Relaxed point defects in Sc7Ir8Cu15O30 (C2/m)

Each is one defect in a periodic cell, named by the atoms that it adds and removes. Nearby atoms may have rearranged, and its site needn't be the most stable one. Unless it was free, the lattice is the bulk crystal's, which may come from another functional.

O in place of one Ir atom (Cu30Ir15O61Sc14, charge -2, atomic moments summing to 2.9 μB), loosely relaxed in r2SCAN:
120
Lattice="0 9.4576 0 8.5267 4.7288 0.2219 2.9247 0 -18.0379" pbc="T T T"
Sc 2.919 6.294 -17.964
Sc 2.93 9.448 -18.021
Sc 11.42 7.871 -17.771
O 9.403 4.718 -17.469
O 9.356 7.932 -17.421
O 9.376 10.978 -17.414
Cu 6.297 2.983 -17.135
Cu 6.318 6.408 -17.101
Cu 6.144 9.429 -17.031
O 3.06 1.56 -16.665
O 2.899 4.706 -16.605
O 3.061 7.89 -16.623
Ir 9.508 6.298 -16.112
Ir 9.509 12.604 -16.1
Sc 9.361 9.453 -15.876
O 7.476 3.083 -15.738
O 7.501 6.32 -15.701
O 7.302 9.432 -15.628
Cu 4.289 1.477 -15.32
Cu 4.228 7.928 -15.209
Cu 3.907 4.782 -15.005
O 9.556 4.735 -14.776
O 9.494 7.727 -14.676
O 9.524 11.17 -14.664
Sc 7.39 4.615 -14.25
Ir 7.472 7.862 -14.294
Ir 7.479 11.031 -14.293
O 5.434 5.049 -14.046
O 5.476 10.963 -13.987
O 5.458 7.894 -13.844
O 2.624 4.669 -13.471
Cu 2.207 6.619 -13.477
Cu 10.684 14.158 -13.273
Cu 10.656 7.489 -13.241
O 7.668 3.108 -12.979
O 7.531 6.298 -12.939
O 7.538 9.447 -12.932
Ir 5.495 6.338 -12.527
Sc 5.464 9.648 -12.487
O 3.39 2.737 -12.151
O 3.503 6.554 -12.137
O 3.365 9.411 -12.065
Cu 8.887 12.565 -11.671
Cu 8.776 6.301 -11.606
Cu 8.817 9.429 -11.607
Sc 3.515 4.576 -11.345
O 5.528 4.89 -11.175
O 5.51 7.842 -11.122
O 5.451 10.847 -10.883
Ir 3.47 1.484 -10.69
Ir 3.483 7.89 -10.675
O 10.064 9.43 -10.252
O 9.919 6.257 -10.185
O 9.936 12.615 -10.176
Cu 6.623 4.853 -9.741
Cu 6.683 7.796 -9.711
O 3.621 3.169 -9.481
Cu 6.621 10.96 -9.544
O 3.622 6.242 -9.422
O 3.504 9.422 -9.25
Sc 1.594 3.137 -9.089
Sc 1.617 6.27 -9.096
Sc 9.959 14.159 -8.769
O 7.888 4.734 -8.399
O 7.992 7.887 -8.426
O 8.023 11.011 -8.385
Cu 4.864 3.068 -8.149
Cu 4.883 6.378 -8.13
Cu 4.752 9.418 -7.941
O 1.531 4.696 -7.654
O 1.583 1.583 -7.634
O 1.566 7.833 -7.629
Ir 8.062 6.314 -7.06
Ir 8.049 12.602 -7.058
Sc 8.014 9.434 -7.015
O 6 3.084 -6.694
O 6.022 6.359 -6.677
O 5.956 9.441 -6.57
Cu 2.763 7.817 -6.254
Cu 2.75 1.599 -6.234
Cu 2.683 4.694 -6.227
O 8.118 4.737 -5.708
O 8.074 7.817 -5.626
O 8.068 11.085 -5.647
Sc 6.037 4.705 -5.351
Ir 6.035 7.868 -5.252
Ir 6.032 11.026 -5.265
O 3.954 4.708 -4.893
O 3.987 7.857 -4.888
O 3.987 11.026 -4.88
Cu 0.762 2.982 -4.491
Cu 0.751 6.459 -4.503
Cu 0.779 9.457 -4.519
O 6.062 3.14 -3.91
O 6.05 6.283 -3.914
O 6.11 9.454 -3.886
Ir 4.021 3.136 -3.523
Ir 4.015 6.287 -3.533
Sc 4.028 9.441 -3.477
O 1.977 6.339 -3.155
O 1.985 3.088 -3.138
O 1.931 9.434 -3.078
Cu 7.273 6.305 -2.552
Cu 7.396 9.463 -2.569
Cu 7.298 12.562 -2.555
O 4.134 4.716 -2.206
O 4.013 7.811 -2.115
O 4.019 11.067 -2.107
Sc 2.083 4.728 -1.779
Ir 1.976 1.569 -1.733
Ir 1.976 7.846 -1.731
O 8.447 6.303 -1.159
O 8.559 9.459 -1.146
O 8.451 12.578 -1.143
Cu 5.313 4.722 -0.818
Cu 5.16 7.767 -0.677
Cu 5.183 11.116 -0.681
O 2.073 3.15 -0.376
O 2.092 6.277 -0.35
O 2.068 9.433 -0.412

O in place of one Ir atom (Cu30Ir15O61Sc14, charge -4, atomic moments summing to 1 μB), relaxed in r2SCAN:
120
Lattice="0 9.4576 0 8.5267 4.7288 0.2219 2.9247 0 -18.0379" pbc="T T T"
Sc 11.412 14.128 -17.807
O 9.358 4.674 -17.462
O 9.339 7.864 -17.478
O 9.361 10.933 -17.472
Cu 6.285 3.027 -17.146
Cu 6.306 6.331 -17.137
Cu 6.112 9.399 -17.054
O 3.052 1.527 -16.687
O 2.872 4.664 -16.69
O 3.061 7.823 -16.666
Ir 9.505 6.26 -16.133
Ir 9.51 12.546 -16.14
Sc 9.336 9.388 -15.979
O 7.487 3.088 -15.756
O 7.488 6.284 -15.725
O 7.289 9.437 -15.676
Cu 4.234 1.564 -15.29
Cu 3.999 4.677 -15.232
Cu 4.225 7.886 -15.242
O 9.545 4.67 -14.822
O 9.561 7.739 -14.715
O 9.557 11.058 -14.72
Sc 7.428 4.642 -14.261
Ir 7.509 7.87 -14.34
Ir 7.512 10.997 -14.335
O 5.372 4.721 -14.014
O 5.497 11.032 -13.963
O 5.509 7.915 -13.932
Cu 2.379 3.03 -13.695
Cu 2.246 9.329 -13.668
Cu 2.296 6.434 -13.618
O 7.583 6.313 -13.007
O 7.558 9.434 -12.983
O 7.663 12.504 -12.931
Ir 5.574 3.153 -12.613
Ir 5.523 6.294 -12.636
O 3.573 3.209 -12.387
Sc 5.351 9.577 -12.384
O 3.514 6.366 -12.274
O 3.374 9.378 -12.284
Cu 8.667 6.353 -11.551
Cu 8.812 9.549 -11.595
Cu 8.839 12.36 -11.517
O 5.64 4.727 -11.292
O 5.554 7.803 -11.244
O 5.773 11.15 -11.225
Sc 3.521 4.587 -10.915
Ir 3.511 7.885 -10.868
O 9.751 6.312 -10.159
O 10.008 9.519 -10.189
O 10.034 12.48 -10.143
Cu 6.943 11.235 -9.864
Cu 6.777 4.778 -9.836
Cu 6.659 7.648 -9.796
O 3.727 6.297 -9.66
O 3.554 9.276 -9.373
O 3.47 3.359 -9.341
Sc 1.567 9.485 -9.194
Sc 10.004 7.847 -8.906
Sc 1.823 6.277 -8.718
O 7.932 4.724 -8.398
O 7.847 7.852 -8.438
O 8.032 11.068 -8.407
Cu 4.875 6.438 -8.219
Cu 4.653 3.045 -8.05
Cu 4.656 9.299 -7.974
O 1.531 1.557 -7.683
O 1.306 4.562 -7.577
O 1.374 8.038 -7.606
O 3.261 6.231 -7.184
Ir 8.02 6.308 -7.072
Sc 7.853 9.456 -7.117
Ir 7.922 12.622 -7.05
O 5.851 2.985 -6.675
O 5.997 6.352 -6.708
O 5.807 9.393 -6.558
Cu 2.655 1.635 -6.264
Cu 2.583 4.575 -6.204
Cu 2.598 7.908 -6.204
O 8.04 4.74 -5.687
O 7.95 7.841 -5.655
O 7.936 11.055 -5.654
Sc 5.961 4.676 -5.453
Ir 5.932 7.818 -5.254
Ir 5.919 10.971 -5.253
O 3.867 11.017 -4.881
O 3.888 4.621 -4.846
O 3.879 7.815 -4.835
Cu 0.77 9.373 -4.56
Cu 9.23 7.749 -4.345
Cu 9.161 11.158 -4.3
O 5.979 3.116 -3.932
O 5.952 6.207 -3.928
O 6.032 9.392 -3.862
Ir 3.954 3.084 -3.499
Ir 3.93 6.228 -3.531
Sc 3.958 9.417 -3.539
O 1.902 3.02 -3.163
O 1.88 6.32 -3.174
O 1.858 9.396 -3.054
Cu 7.169 6.21 -2.568
Cu 7.361 9.396 -2.601
Cu 7.224 12.552 -2.591
O 4.107 4.664 -2.19
O 3.936 7.778 -2.13
O 3.931 10.991 -2.081
Sc 2.06 4.678 -1.864
Ir 1.901 1.527 -1.729
Ir 1.911 7.804 -1.736
O 8.358 6.237 -1.182
O 8.533 9.408 -1.192
O 8.376 12.558 -1.172
Cu 5.254 4.681 -0.794
Cu 5.119 7.713 -0.725
Cu 5.112 11.048 -0.681
O 2.053 3.134 -0.393
O 2.073 6.208 -0.386
O 2.018 9.392 -0.41
Sc 8.494 7.818 0.194
Sc 8.512 10.984 0.22

Cu in place of one O atom (Cu31Ir16O59Sc14, charge +1), loosely relaxed in r2SCAN:
120
Lattice="0 9.4576 0 8.5267 4.7288 0.2219 2.9247 0 -18.0379" pbc="T T T"
Sc 2.962 9.453 -18.027
O 9.39 7.892 -17.454
O 9.396 11.018 -17.452
O 9.416 4.728 -17.434
Cu 6.31 3.001 -17.16
Cu 6.314 6.45 -17.157
Cu 6.178 9.433 -17.044
O 2.908 4.722 -16.656
O 3.053 1.578 -16.642
O 3.053 7.874 -16.639
Ir 9.523 6.321 -16.099
Ir 9.522 12.592 -16.099
Sc 9.367 9.453 -16.021
O 7.473 3.051 -15.748
O 7.476 6.399 -15.741
O 7.316 9.45 -15.61
Cu 4.202 1.577 -15.215
Cu 4.07 4.717 -15.238
Cu 4.211 7.877 -15.22
O 9.627 4.729 -14.762
O 9.509 7.823 -14.671
O 9.505 11.087 -14.675
Sc 7.548 4.721 -14.486
Ir 7.468 7.879 -14.284
Ir 7.464 11.029 -14.291
O 5.439 4.723 -14.003
O 5.428 11.05 -13.851
O 5.432 7.856 -13.849
Cu 2.246 3.056 -13.561
Cu 2.239 6.387 -13.561
Cu 2.282 9.46 -13.576
O 7.535 3.18 -13.005
O 7.535 6.265 -13.002
O 7.572 9.459 -12.915
Ir 5.493 3.296 -12.54
Ir 5.493 6.154 -12.541
Sc 5.503 9.454 -12.472
O 3.463 3.146 -12.187
O 3.462 6.306 -12.189
O 3.398 9.459 -12.116
Cu 8.939 9.471 -11.681
Cu 8.747 6.29 -11.625
Cu 8.752 12.601 -11.63
O 5.455 7.758 -11.159
O 5.455 11.148 -11.16
Cu 6.832 4.719 -10.983
Ir 3.427 1.597 -10.788
Sc 3.649 4.727 -10.816
Ir 3.426 7.859 -10.794
O 9.893 6.293 -10.21
O 10.082 9.462 -10.245
O 9.892 12.632 -10.212
Cu 6.602 7.65 -9.736
Cu 6.613 11.258 -9.749
O 3.46 9.455 -9.464
O 3.521 3.139 -9.394
O 3.521 6.323 -9.399
Cu 6.004 4.79 -8.874
Sc 9.902 4.73 -8.791
Sc 9.95 7.889 -8.843
Sc 9.951 11.033 -8.847
O 7.85 4.735 -8.397
O 7.872 7.886 -8.443
O 7.875 11.043 -8.446
Cu 4.729 2.942 -8.041
Cu 4.701 6.568 -8.025
Cu 4.588 9.447 -8.014
O 1.53 1.592 -7.657
O 1.394 4.733 -7.67
O 1.539 7.871 -7.66
Ir 8.003 6.325 -7.061
Ir 8.009 12.607 -7.065
Sc 7.851 9.465 -7.004
O 5.966 3.112 -6.679
O 5.953 6.372 -6.67
O 5.794 9.462 -6.629
Cu 2.717 1.608 -6.27
Cu 2.742 7.857 -6.289
Cu 2.535 4.726 -6.22
O 8.047 4.735 -5.718
O 8.021 7.841 -5.657
O 8.021 11.091 -5.661
Sc 5.943 4.738 -5.251
Ir 5.984 7.905 -5.274
Ir 5.982 11.029 -5.283
O 3.862 4.724 -4.933
O 3.944 7.877 -4.908
O 3.942 11.042 -4.908
Cu 0.736 3.005 -4.542
Cu 9.211 4.726 -4.279
Cu 9.251 11.181 -4.311
O 6.049 3.117 -3.913
O 6.05 6.353 -3.908
O 6.075 9.473 -3.907
Ir 3.998 3.152 -3.554
Ir 3.998 6.302 -3.559
Sc 3.987 9.459 -3.475
O 1.965 3.083 -3.188
O 1.965 6.362 -3.193
O 1.895 9.451 -3.102
Cu 7.386 9.477 -2.6
Cu 7.286 12.565 -2.561
Cu 7.273 6.345 -2.546
O 4.162 4.73 -2.227
O 4.027 7.809 -2.142
O 4.028 11.101 -2.136
Ir 1.983 1.58 -1.758
Sc 2.104 4.724 -1.849
Ir 1.982 7.863 -1.76
O 8.46 6.29 -1.165
O 8.568 9.457 -1.187
O 8.46 12.614 -1.166
Cu 5.326 4.733 -0.812
Cu 5.205 7.733 -0.732
Cu 5.21 11.165 -0.73
O 2.103 3.165 -0.407
O 2.109 6.281 -0.406
O 2.096 9.448 -0.422
Sc 0.026 3.145 -0.013
Sc 0.032 6.303 -0.01

Cu in place of one O atom (Cu31Ir16O59Sc14, charge -1), loosely relaxed in r2SCAN:
120
Lattice="0 9.4576 0 8.5267 4.7288 0.2219 2.9247 0 -18.0379" pbc="T T T"
Sc 11.423 4.729 -17.761
O 9.346 7.899 -17.464
O 9.348 11.018 -17.461
O 9.364 4.732 -17.426
Cu 6.304 3.052 -17.156
Cu 6.302 6.429 -17.152
Cu 6.084 9.445 -17.02
O 2.838 4.727 -16.699
O 3.053 1.593 -16.636
O 3.052 7.865 -16.633
Ir 9.51 6.324 -16.102
Ir 9.508 12.596 -16.102
Sc 9.321 9.456 -16.011
O 7.476 3.088 -15.746
O 7.478 6.378 -15.742
O 7.281 9.457 -15.648
Cu 3.982 4.717 -15.297
Cu 4.221 1.468 -15.225
Cu 4.23 7.999 -15.231
O 9.576 4.732 -14.774
O 9.531 7.821 -14.68
O 9.526 11.096 -14.682
Sc 7.454 4.732 -14.387
Ir 7.479 7.904 -14.312
Ir 7.475 11.018 -14.316
O 5.368 4.725 -14.133
O 5.463 7.97 -13.875
O 5.456 10.954 -13.873
Cu 2.274 9.467 -13.614
Cu 2.252 3.125 -13.549
Cu 2.236 6.33 -13.54
O 7.554 3.141 -13.019
O 7.552 6.318 -13.016
O 7.607 9.463 -12.937
Ir 5.481 3.31 -12.652
Ir 5.476 6.151 -12.659
Sc 5.529 9.462 -12.361
O 3.481 3.207 -12.184
O 3.475 6.244 -12.188
O 3.435 9.453 -12.186
Cu 8.993 9.478 -11.698
Cu 8.739 6.301 -11.61
Cu 8.737 12.595 -11.611
O 5.514 7.673 -11.213
O 5.526 11.244 -11.209
Cu 6.78 4.735 -11.053
Ir 3.484 1.604 -10.841
Ir 3.475 7.843 -10.841
Sc 3.867 4.729 -10.701
O 9.953 6.278 -10.243
O 10.126 9.464 -10.243
O 9.943 12.639 -10.24
Cu 6.673 7.324 -9.771
Cu 6.681 11.564 -9.767
O 3.57 9.45 -9.513
O 3.508 3.084 -9.397
O 3.512 6.371 -9.391
Sc 1.496 9.46 -9.053
Cu 6.185 4.74 -8.945
Sc 9.966 7.896 -8.885
Sc 9.967 11.029 -8.888
O 7.899 7.846 -8.446
O 7.9 11.071 -8.432
O 8.037 4.733 -8.265
Cu 4.778 2.974 -8.065
Cu 4.773 6.504 -8.052
Cu 4.615 9.43 -7.998
O 1.555 1.601 -7.67
O 1.414 4.73 -7.674
O 1.557 7.862 -7.668
Sc 7.865 9.454 -7.063
Ir 8.052 6.338 -7.005
Ir 8.052 12.588 -7.003
O 5.975 3.074 -6.648
O 5.976 6.387 -6.639
O 5.809 9.452 -6.595
Cu 2.74 1.642 -6.294
Cu 2.758 7.812 -6.306
Cu 2.583 4.725 -6.238
O 8.079 4.737 -5.654
O 7.987 7.908 -5.616
O 7.984 11.014 -5.624
Sc 5.988 4.726 -5.324
Ir 5.962 11.018 -5.25
Ir 5.965 7.897 -5.242
O 3.886 4.721 -4.915
O 3.911 7.85 -4.892
O 3.908 11.056 -4.892
Cu 9.207 7.806 -4.262
Cu 9.194 11.113 -4.26
Cu 9.22 4.736 -4.228
O 6.004 3.139 -3.906
O 6.002 6.312 -3.901
O 6.059 9.463 -3.866
Ir 3.964 3.154 -3.533
Ir 3.962 6.292 -3.537
Sc 3.996 9.452 -3.511
O 1.931 3.09 -3.153
O 1.927 6.362 -3.16
O 1.893 9.455 -3.062
Cu 7.395 9.469 -2.603
Cu 7.235 12.603 -2.552
Cu 7.226 6.298 -2.541
O 4.131 4.728 -2.206
O 3.966 7.821 -2.13
O 3.968 11.081 -2.126
Sc 2.081 4.731 -1.822
Ir 1.936 1.584 -1.73
Ir 1.934 7.866 -1.734
O 8.406 6.279 -1.151
O 8.549 9.46 -1.182
O 8.405 12.635 -1.153
Cu 5.28 4.746 -0.791
Cu 5.145 7.746 -0.722
Cu 5.144 11.151 -0.719
O 2.065 3.178 -0.379
O 2.067 6.278 -0.378
O 2.025 9.451 -0.408
Sc 8.506 7.87 0.203
Sc 8.506 11.046 0.207

Cu in place of one O atom (Cu31Ir16O59Sc14, charge -3, atomic moments summing to 1.8 μB), relaxed in r2SCAN:
120
Lattice="0 9.4576 0 8.5267 4.7288 0.2219 2.9247 0 -18.0379" pbc="T T T"
Sc 11.38 4.727 -17.776
O 9.35 7.908 -17.45
O 9.351 11.008 -17.452
O 9.327 4.731 -17.427
Cu 6.3 3.065 -17.147
Cu 6.303 6.413 -17.145
Cu 6.076 9.448 -17.055
O 3.033 1.592 -16.672
O 2.87 4.727 -16.69
O 3.038 7.867 -16.667
Ir 9.501 6.314 -16.097
Ir 9.501 12.604 -16.098
Sc 9.349 9.457 -15.961
O 7.472 3.121 -15.735
O 7.473 6.339 -15.729
O 7.312 9.452 -15.727
Cu 4.25 1.445 -15.325
Cu 4.267 8.023 -15.329
Cu 3.979 4.72 -15.241
O 9.545 4.73 -14.759
O 9.565 7.8 -14.664
O 9.561 11.117 -14.666
Ir 7.496 7.912 -14.356
Ir 7.493 11.001 -14.364
Sc 7.398 4.728 -14.268
O 5.338 4.719 -14.04
O 5.488 8.032 -14.006
O 5.482 10.884 -14.011
Cu 2.246 9.465 -13.587
Cu 2.261 3.122 -13.505
Cu 2.245 6.337 -13.499
O 7.551 3.06 -13.019
O 7.552 6.389 -13.012
O 7.635 9.461 -12.979
Ir 5.489 3.241 -12.578
Ir 5.49 6.201 -12.58
Sc 5.539 9.464 -12.477
O 3.441 9.454 -12.182
O 3.482 3.192 -12.134
O 3.481 6.256 -12.143
Cu 9.018 9.477 -11.734
Cu 8.695 6.31 -11.579
Cu 8.706 12.587 -11.592
O 5.516 7.767 -11.201
O 5.522 11.14 -11.185
Cu 6.741 4.714 -11.024
Ir 3.479 1.586 -10.812
Ir 3.474 7.86 -10.821
Sc 3.918 4.726 -10.689
O 10.117 9.46 -10.254
O 9.933 6.282 -10.237
O 9.937 12.638 -10.242
Cu 6.676 7.172 -9.79
Cu 6.701 11.823 -9.794
O 3.605 9.446 -9.483
O 3.502 3.081 -9.381
O 3.502 6.374 -9.384
Sc 1.544 9.462 -9.08
Cu 6.232 4.75 -8.882
Sc 9.967 7.897 -8.907
Sc 9.962 11.028 -8.916
O 7.895 7.843 -8.453
O 7.895 11.076 -8.449
O 8.101 4.735 -8.252
Cu 4.764 3.014 -8.04
Cu 4.758 6.474 -8.038
Cu 4.615 9.418 -7.95
O 1.57 1.605 -7.675
O 1.41 4.732 -7.688
O 1.568 7.856 -7.683
Sc 7.866 9.462 -7.103
Ir 8.07 6.346 -7.002
Ir 8.066 12.579 -7.004
O 5.986 3.04 -6.635
O 5.985 6.424 -6.632
O 5.826 9.45 -6.564
Cu 2.763 1.654 -6.308
Cu 2.625 4.709 -6.291
Cu 2.776 7.805 -6.329
O 8.085 4.735 -5.655
O 7.983 7.922 -5.62
O 7.983 11.004 -5.626
Sc 5.983 4.73 -5.393
Ir 5.963 7.897 -5.217
Ir 5.963 11.016 -5.227
O 3.891 4.721 -4.922
O 3.904 7.855 -4.891
O 3.906 11.053 -4.884
Cu 9.2 7.799 -4.268
Cu 9.19 11.126 -4.266
Cu 9.213 4.728 -4.226
O 5.993 3.168 -3.916
O 5.99 6.282 -3.908
O 6.049 9.462 -3.821
Ir 3.959 3.154 -3.534
Ir 3.956 6.296 -3.539
Sc 3.995 9.45 -3.509
O 1.921 3.09 -3.158
O 1.917 6.363 -3.162
O 1.883 9.455 -3.06
Cu 7.385 9.46 -2.579
Cu 7.224 12.62 -2.566
Cu 7.204 6.26 -2.543
O 4.122 4.729 -2.213
O 3.955 7.827 -2.117
O 3.956 11.079 -2.118
Sc 2.083 4.73 -1.826
Ir 1.922 1.589 -1.734
Ir 1.92 7.863 -1.735
O 8.388 6.284 -1.161
O 8.555 9.458 -1.178
O 8.388 12.626 -1.164
Cu 5.238 4.742 -0.779
Cu 5.131 7.78 -0.7
Cu 5.136 11.136 -0.706
O 2.061 3.18 -0.382
O 2.064 6.277 -0.38
O 1.987 9.455 -0.418
Sc 8.498 7.873 0.206
Sc 8.498 11.043 0.21

Cu in place of one O atom (Cu31Ir16O59Sc14, charge -2, atomic moments summing to 0.8 μB), loosely relaxed in r2SCAN:
120
Lattice="0 9.4576 0 8.5267 4.7288 0.2219 2.9247 0 -18.0379" pbc="T T T"
Sc 11.399 4.729 -17.734
O 9.345 7.897 -17.467
O 9.345 11.015 -17.467
O 9.344 4.731 -17.426
Cu 6.307 3.062 -17.158
Cu 6.308 6.418 -17.157
Cu 6.088 9.442 -17.048
O 2.831 4.726 -16.704
O 3.056 1.603 -16.63
O 3.055 7.855 -16.63
Ir 9.508 6.322 -16.103
Ir 9.506 12.596 -16.105
Sc 9.314 9.456 -16.013
O 7.479 3.099 -15.748
O 7.48 6.363 -15.745
O 7.275 9.452 -15.675
Cu 3.961 4.713 -15.291
Cu 4.221 1.464 -15.22
Cu 4.228 7.996 -15.225
O 9.568 4.729 -14.774
O 9.533 7.821 -14.685
O 9.529 11.095 -14.688
Sc 7.442 4.731 -14.349
Ir 7.478 7.903 -14.326
Ir 7.474 11.012 -14.333
O 5.356 4.72 -14.14
O 5.464 7.968 -13.874
O 5.459 10.948 -13.875
Cu 2.273 9.461 -13.618
Cu 2.251 3.148 -13.548
Cu 2.239 6.304 -13.545
O 7.557 3.115 -13.027
O 7.553 6.339 -13.017
O 7.604 9.461 -12.954
Ir 5.485 3.309 -12.654
Ir 5.48 6.142 -12.658
Sc 5.527 9.464 -12.347
O 3.484 3.214 -12.185
O 3.479 6.232 -12.189
O 3.441 9.451 -12.194
Cu 9 9.479 -11.721
Cu 8.719 6.29 -11.594
Cu 8.728 12.608 -11.602
O 5.529 7.664 -11.217
O 5.544 11.25 -11.206
Cu 6.786 4.721 -11.042
Ir 3.495 1.607 -10.843
Ir 3.487 7.838 -10.845
Sc 3.881 4.727 -10.687
O 10.12 9.462 -10.252
O 9.96 6.282 -10.249
O 9.961 12.636 -10.249
Cu 6.68 7.261 -9.772
Cu 6.719 11.711 -9.78
O 3.602 9.448 -9.513
O 3.506 3.085 -9.399
O 3.507 6.368 -9.397
Sc 1.533 9.462 -9.076
Cu 6.219 4.755 -8.92
Sc 9.962 7.895 -8.895
Sc 9.959 11.029 -8.901
O 7.895 7.846 -8.446
O 7.901 11.076 -8.433
O 8.081 4.737 -8.256
Cu 4.767 3.021 -8.05
Cu 4.758 6.471 -8.042
Cu 4.6 9.422 -7.961
O 1.565 1.601 -7.675
O 1.413 4.73 -7.684
O 1.564 7.862 -7.683
Sc 7.865 9.46 -7.068
Ir 8.064 6.341 -7.001
Ir 8.065 12.59 -7
O 5.98 3.053 -6.639
O 5.977 6.414 -6.633
O 5.815 9.452 -6.572
Cu 2.759 1.644 -6.305
Cu 2.627 4.706 -6.284
Cu 2.781 7.817 -6.335
O 8.091 4.739 -5.649
O 7.983 7.913 -5.611
O 7.982 11.014 -5.62
Sc 5.996 4.729 -5.369
Ir 5.964 7.896 -5.22
Ir 5.963 11.02 -5.231
O 3.895 4.72 -4.92
O 3.906 7.848 -4.897
O 3.907 11.058 -4.886
Cu 9.197 7.791 -4.258
Cu 9.187 11.126 -4.257
Cu 9.213 4.736 -4.211
O 5.994 3.161 -3.906
O 5.992 6.291 -3.898
O 6.057 9.464 -3.835
Ir 3.957 3.156 -3.533
Ir 3.954 6.291 -3.54
Sc 4.003 9.447 -3.519
O 1.921 3.084 -3.151
O 1.918 6.366 -3.158
O 1.89 9.455 -3.052
Cu 7.391 9.466 -2.586
Cu 7.204 6.253 -2.526
Cu 7.218 12.639 -2.544
O 4.125 4.729 -2.209
O 3.951 7.823 -2.125
O 3.952 11.077 -2.124
Sc 2.081 4.73 -1.829
Ir 1.923 1.583 -1.726
Ir 1.921 7.866 -1.728
O 8.553 9.459 -1.18
O 8.391 6.27 -1.141
O 8.39 12.643 -1.143
Cu 5.265 4.747 -0.791
Cu 5.135 7.758 -0.72
Cu 5.134 11.139 -0.72
O 2.062 3.183 -0.378
O 2.064 6.274 -0.377
O 1.998 9.452 -0.406
Sc 8.504 7.869 0.2
Sc 8.503 11.046 0.203

Cu in place of one Sc atom (Cu31Ir16O60Sc13, charge -2), loosely relaxed in r2SCAN:
120
Lattice="0 9.4576 0 8.5267 4.7288 0.2219 2.9247 0 -18.0379" pbc="T T T"
Sc 11.415 4.731 -17.778
Sc 11.424 7.88 -17.797
Sc 11.427 11.04 -17.795
O 9.357 4.736 -17.436
O 9.352 7.927 -17.439
O 9.357 10.994 -17.437
Cu 6.295 3.07 -17.129
Cu 6.297 6.416 -17.128
Cu 6.135 9.445 -17.048
O 3.04 1.583 -16.645
O 2.878 4.73 -16.643
O 3.041 7.88 -16.644
Ir 9.492 6.317 -16.097
Ir 9.49 12.609 -16.099
Sc 9.344 9.459 -15.936
O 7.47 3.132 -15.717
O 7.472 6.342 -15.713
O 7.291 9.458 -15.643
Cu 4.196 1.596 -15.231
Cu 3.984 4.726 -15.182
Cu 4.205 7.883 -15.236
O 9.506 4.733 -14.777
O 9.53 7.795 -14.657
O 9.527 11.129 -14.663
Sc 7.359 4.737 -14.267
Ir 7.469 7.888 -14.303
Ir 7.465 11.039 -14.309
O 5.305 4.728 -13.914
O 5.455 7.896 -13.901
O 5.452 11.028 -13.904
Cu 2.269 2.952 -13.535
Cu 2.259 6.508 -13.534
Cu 10.683 4.731 -13.354
O 7.485 9.465 -12.965
O 7.527 3.125 -12.948
O 7.528 6.339 -12.943
Ir 5.45 3.166 -12.533
Ir 5.449 6.294 -12.534
Sc 5.384 9.464 -12.444
O 3.455 6.38 -12.161
O 3.327 9.452 -12.161
O 3.456 3.075 -12.15
Cu 8.765 6.325 -11.603
Cu 8.708 9.466 -11.603
Cu 8.766 12.576 -11.609
O 5.469 4.732 -11.221
O 5.498 7.814 -11.125
O 5.503 11.105 -11.121
Ir 3.456 1.564 -10.773
Ir 3.452 7.88 -10.774
Cu 3.371 4.72 -10.688
O 9.93 6.269 -10.206
O 9.836 9.454 -10.193
O 9.924 12.636 -10.207
Cu 6.67 4.736 -9.82
Cu 6.672 7.727 -9.714
Cu 6.683 11.176 -9.718
O 3.589 3.031 -9.369
O 3.595 6.405 -9.379
O 3.529 9.45 -9.395
Sc 1.563 3.17 -9.119
Sc 1.567 6.281 -9.119
Sc 9.985 14.182 -8.791
O 7.897 4.731 -8.412
O 7.956 7.87 -8.415
O 7.961 11.042 -8.414
Cu 4.839 2.904 -8.086
Cu 4.834 6.55 -8.082
Cu 4.717 9.434 -7.997
O 1.538 7.859 -7.65
O 1.533 1.591 -7.647
O 1.505 4.722 -7.648
Ir 8.027 6.315 -7.059
Sc 7.979 9.454 -7.05
Ir 8.03 12.602 -7.062
O 5.986 3.072 -6.671
O 5.982 6.386 -6.665
O 5.911 9.453 -6.588
Cu 2.731 1.619 -6.268
Cu 2.75 7.823 -6.284
Cu 2.661 4.706 -6.221
O 8.118 4.73 -5.697
O 8.037 7.835 -5.64
O 8.036 11.081 -5.646
Sc 6.046 4.727 -5.378
Ir 6.007 7.886 -5.254
Ir 6.006 11.027 -5.259
O 3.946 4.72 -4.893
O 3.951 7.861 -4.894
O 3.95 11.048 -4.892
Cu 0.737 2.999 -4.514
Cu 0.765 9.462 -4.5
Cu 9.252 11.188 -4.288
O 6.024 3.157 -3.918
O 6.023 6.295 -3.916
O 6.093 9.46 -3.875
Ir 3.992 3.15 -3.528
Ir 3.988 6.298 -3.533
Sc 4.024 9.454 -3.509
O 1.952 3.089 -3.15
O 1.949 6.364 -3.155
O 1.917 9.457 -3.062
Cu 7.244 6.304 -2.553
Cu 7.392 9.463 -2.583
Cu 7.251 12.598 -2.56
O 4.124 4.729 -2.204
O 3.979 7.831 -2.118
O 3.982 11.073 -2.113
Sc 2.073 4.73 -1.809
Ir 1.948 1.586 -1.725
Ir 1.946 7.867 -1.728
O 8.413 6.301 -1.151
O 8.549 9.46 -1.165
O 8.412 12.616 -1.152
Cu 5.266 4.748 -0.787
Cu 5.142 7.779 -0.693
Cu 5.149 11.12 -0.692
O 2.065 3.178 -0.371
O 2.07 6.281 -0.371
O 2.029 9.454 -0.4
